Relaxed crystal structures

NaSr3LaTi5O15 (I-42m), relaxed in r2SCAN:
{"group": "I-42m", "cell": {"a": 5.485, "c": 39.108}, "sites": [["Na", "4e", 0, 0, 0.2], ["Sr", "2a", 0, 0, 0], ["Sr", "2b", 0, 0, 0.5], ["Sr", "4e", 0, 0, 0.1007], ["Sr", "4e", 0, 0, 0.4], ["La", "4e", 0, 0, 0.2995], ["Ti", "4d", 0, 0.5, 0.25], ["Ti", "8h", 0, 0.5, 0.0503], ["Ti", "8h", 0, 0.5, 0.1509], ["O", "4c", 0, 0.5, 0], ["O", "8h", 0, 0.5, 0.1006], ["O", "8h", 0, 0.5, 0.2005], ["O", "8i", 0.207, 0.207, 0.2504], ["O", "8i", 0.213, 0.213, 0.6513], ["O", "8i", 0.2233, 0.2233, 0.8493], ["O", "8i", 0.2291, 0.2291, 0.0504], ["O", "8i", 0.2292, 0.2292, 0.4499]]}

Na2Sr2(O2)3 (I213), relaxed in r2SCAN:
{"group": "I2_13", "cell": {"a": 8.113}, "sites": [["Sr", "8a", 0.0422, 0.0422, 0.0422], ["Na", "8a", 0.2969, 0.2969, 0.2969], ["O", "12b", 0.2922, 0, 0.25], ["O", "12b", 0.477, 0, 0.25]]}

NaO2 (Pnnm), relaxed in r2SCAN:
{"group": "Pnnm", "cell": {"a": 4.344, "b": 5.534, "c": 3.285}, "sites": [["Na", "2a", 0, 0, 0], ["O", "4g", 0.1119, 0.4178, 0]]}

SrO2 (P3121), relaxed in r2SCAN:
{"group": "P3_121", "cell": {"a": 3.916, "c": 9.666}, "sites": [["Sr", "3b", 0.7886, 0, "5/6"], ["O", "6c", 0.5245, 0.8387, 0.384]]}

Na2O2 (P-62m), relaxed in PBEsol:
{"group": "P-62m", "cell": {"a": 6.195, "c": 4.432}, "sites": [["Na", "3f", 0.2996, 0, 0], ["Na", "3g", 0.6338, 0, 0.5], ["O", "2e", 0, 0, 0.3297], ["O", "4h", "1/3", "2/3", 0.1721]]}

Na2O2 (Cmce), relaxed in PBEsol:
{"group": "Cmce", "cell": {"a": 6.008, "b": 6.146, "c": 5.592}, "sites": [["Na", "8e", 0.25, 0.3458, 0.25], ["O", "8f", 0, 0.0955, 0.085]]}

Na2O2 (I41/acd), relaxed in r2SCAN:
{"group": "I4_1/acd", "origin": 2, "cell": {"a": 5.929, "c": 11.864}, "sites": [["Na", "16e", 0.1574, 0, 0.25], ["O", "16f", 0.0903, 0.3403, 0.125]]}
